Relaxed structures from a DFT study of interstitial H at the Σ5 (310)[001] symmetric tilt grain boundary in bcc Mo; one H atom per 0.31 nm² of boundary, pulled along its normal at 0 K with the lateral lattice held, 52-site bicrystal 5.2 Å across at its narrowest with boundaries 13 Å apart

They can include metastable forms, forms that only their symmetry keeps from distorting, and reference structures, such as a clean host or a free molecule. Many lattices were held, and may come from another functional. Learned potentials proposed many of the starting structures, and made any amorphous part.

A periodic cell (2 H and 52 Mo atoms), relaxed in RPBE with the lattice held, which leaves a tensile stress of 25.2 GPa along z:
54
Lattice="6.3545 0 0 -1.5886 5.0237 0 0 0 29.4074" pbc="T T T"
Mo 4.71 4.551 0.288
Mo 1.237 1.527 1.381
Mo 4.422 1.486 1.47
Mo 2.886 3.513 2.543
Mo -0.305 3.563 2.464
Mo 2.885 0.491 3.582
Mo 6.059 0.503 3.554
Mo 1.297 2.495 4.673
Mo 4.472 2.497 4.669
Mo -0.292 4.482 5.74
Mo 2.889 4.486 5.754
Mo -0.291 1.447 6.818
Mo 2.886 1.453 6.827
Mo 4.475 3.446 7.916
Mo 1.298 3.451 7.913
Mo 1.296 0.419 8.986
Mo 4.477 0.408 8.99
Mo -0.285 2.404 10.056
Mo 2.891 2.402 10.072
Mo 1.3 4.402 11.17
Mo 4.483 4.393 11.184
Mo 1.303 1.358 12.2
Mo 4.502 1.351 12.231
Mo -0.418 3.387 13.307
Mo 2.789 3.463 13.381
H 1.694 1.708 14.055
Mo 3.249 0.469 14.549
Mo 0.055 0.47 14.991
Mo 3.529 3.494 16.084
Mo 0.343 3.534 16.172
Mo 1.881 1.507 17.246
Mo 5.071 1.457 17.166
Mo -1.293 4.517 18.257
Mo 1.881 4.529 18.286
Mo 0.294 2.523 19.372
Mo 3.469 2.525 19.376
Mo 5.058 0.538 20.442
Mo 1.878 0.534 20.457
Mo 1.88 3.567 21.53
Mo 5.057 3.573 21.521
Mo 0.29 1.575 22.619
Mo 3.468 1.569 22.617
Mo 0.288 4.613 23.693
Mo 3.47 4.602 23.689
Mo 1.874 2.619 24.775
Mo 5.05 2.617 24.759
Mo 0.282 0.628 25.887
Mo 3.465 0.619 25.874
Mo 0.263 3.67 26.933
Mo 3.462 3.663 26.903
Mo 5.184 1.633 28.011
Mo 1.978 1.558 28.085
H 3.07 3.312 28.757
Mo 1.515 4.551 29.252

A periodic cell (2 H and 52 Mo atoms), relaxed in RPBE with the lattice held, which leaves a tensile stress of 22.8 GPa along z:
54
Lattice="6.3545 0 0 -1.5886 5.0237 0 0 0 29.607" pbc="T T T"
Mo 4.818 4.731 0.51
Mo 4.884 1.526 1.503
Mo 1.651 1.538 1.586
Mo 0.104 3.578 2.604
Mo 3.261 3.602 2.617
Mo 3.269 0.549 3.667
Mo 0.089 0.557 3.667
Mo 4.853 2.556 4.742
Mo 1.676 2.565 4.764
Mo 0.086 4.546 5.818
Mo 3.262 4.556 5.832
Mo 0.087 1.515 6.889
Mo 3.263 1.518 6.885
Mo 1.67 3.518 7.971
Mo 4.848 3.517 7.965
Mo 1.669 0.486 9.039
Mo 4.848 0.476 9.022
Mo 0.075 2.472 10.09
Mo 3.26 2.471 10.109
Mo 1.683 4.473 11.196
Mo 4.852 4.485 11.197
Mo 4.88 1.442 12.209
Mo 1.686 1.448 12.253
Mo 0.09 3.505 13.284
Mo 3.256 3.516 13.359
H 2.134 2.006 14.05
Mo 3.179 0.308 14.416
Mo -0.05 0.306 15.306
Mo -0.117 3.506 16.297
Mo 3.115 3.493 16.386
Mo 1.504 1.43 17.412
Mo 4.662 1.454 17.401
Mo 1.497 4.482 18.463
Mo 4.678 4.475 18.464
Mo -0.087 2.475 19.539
Mo 3.09 2.466 19.561
Mo 1.505 0.475 20.628
Mo 4.681 0.485 20.614
Mo 1.504 3.512 21.682
Mo 4.679 3.515 21.686
Mo -0.081 1.513 22.762
Mo 3.097 1.512 22.768
Mo 3.097 4.543 23.835
Mo -0.081 4.553 23.818
Mo 1.507 2.557 24.907
Mo 4.692 2.557 24.887
Mo -0.085 0.544 25.994
Mo 3.084 0.555 25.994
Mo -0.112 3.588 27.005
Mo 3.083 3.579 27.049
Mo 4.678 1.521 28.079
Mo 1.512 1.515 28.159
H 2.635 3.024 28.848
Mo 1.588 4.722 29.211
